Relaxed crystal structures

Ti5CN4 (I4/m), relaxed in r2SCAN:
{"group": "I4/m", "cell": {"a": 6.727, "c": 4.243}, "sites": [["Ti", "2b", 0, 0, 0.5], ["Ti", "8h", 0.297, 0.0968, 0], ["C", "2a", 0, 0, 0], ["N", "8h", 0.1996, 0.3994, 0]]}

Ti4CO4 (C2/m), relaxed in r2SCAN:
{"group": "C2/m", "cell": {"a": 10.022, "b": 2.995, "c": 7.306, "beta": 120.55}, "sites": [["Ti", "4i", 0.8007, 0, 0.2117], ["Ti", "4i", 0.5826, 0, 0.3903], ["C", "2c", 0, 0, 0.5], ["O", "4i", 0.3796, 0, 0.1057], ["O", "4i", 0.2009, 0, 0.3059]]}

Ti2TaCN2 (Immm), relaxed in r2SCAN:
{"group": "Immm", "cell": {"a": 3.056, "b": 9.176, "c": 4.317}, "sites": [["Ta", "2a", 0, 0, 0], ["Ti", "4g", 0, 0.3373, 0], ["C", "2c", 0.5, 0.5, 0], ["N", "4h", 0, 0.3309, 0.5]]}

Ti2TaCN2 (P-3m1), relaxed in r2SCAN:
{"group": "P-3m1", "cell": {"a": 3.05, "c": 7.531}, "sites": [["Ta", "1a", 0, 0, 0], ["N", "2d", "1/3", "2/3", 0.1693], ["Ti", "2d", "2/3", "1/3", 0.3394], ["C", "1b", 0, 0, 0.5]]}

ScTi2CN2 (Immm), relaxed in r2SCAN:
{"group": "Immm", "cell": {"a": 3.051, "b": 9.217, "c": 4.387}, "sites": [["Sc", "2a", 0, 0, 0], ["Ti", "4g", 0, 0.335, 0], ["C", "2c", 0.5, 0.5, 0], ["N", "4h", 0, 0.3264, 0.5]]}

Ti2VCN2 (Immm), relaxed in r2SCAN:
{"group": "Immm", "cell": {"a": 3.002, "b": 9.034, "c": 4.194}, "sites": [["V", "2a", 0, 0, 0], ["Ti", "4g", 0, 0.3363, 0], ["C", "2c", 0.5, 0.5, 0], ["N", "4h", 0, 0.3308, 0.5]]}

Ti2VCN2 (Immm), relaxed in PBEsol:
{"group": "Immm", "cell": {"a": 2.966, "b": 8.913, "c": 4.156}, "sites": [["V", "2a", 0, 0, 0], ["Ti", "4g", 0, 0.3353, 0], ["C", "2c", 0.5, 0.5, 0], ["N", "4h", 0, 0.3344, 0.5]]}

Ti6Pt2CN (R-3), relaxed in r2SCAN:
{"group": "R-3", "cell": {"a": 5.833, "c": 14.14}, "sites": [["Ti", "18f", 0.5581, -0.0006, 0.2499], ["Pt", "6c", 0, 0, 0.2504], ["C", "3a", 0, 0, 0], ["N", "3b", 0, 0, 0.5]]}

Ti5Fe3C (P4/mmm), relaxed in r2SCAN:
{"group": "P4/mmm", "cell": {"a": 3.019, "c": 12.901}, "sites": [["Ti", "1a", 0, 0, 0], ["C", "1c", 0.5, 0.5, 0], ["Ti", "2h", 0.5, 0.5, 0.1645], ["Fe", "2g", 0, 0, 0.2684], ["Ti", "2h", 0.5, 0.5, 0.3874], ["Fe", "1b", 0, 0, 0.5]]}

Ti5Fe3C (P4/mmm), relaxed in PBEsol:
{"group": "P4/mmm", "cell": {"a": 2.963, "c": 12.788}, "sites": [["Ti", "1a", 0, 0, 0], ["C", "1c", 0.5, 0.5, 0], ["Ti", "2h", 0.5, 0.5, 0.1638], ["Fe", "2g", 0, 0, 0.2711], ["Ti", "2h", 0.5, 0.5, 0.3874], ["Fe", "1b", 0, 0, 0.5]]}
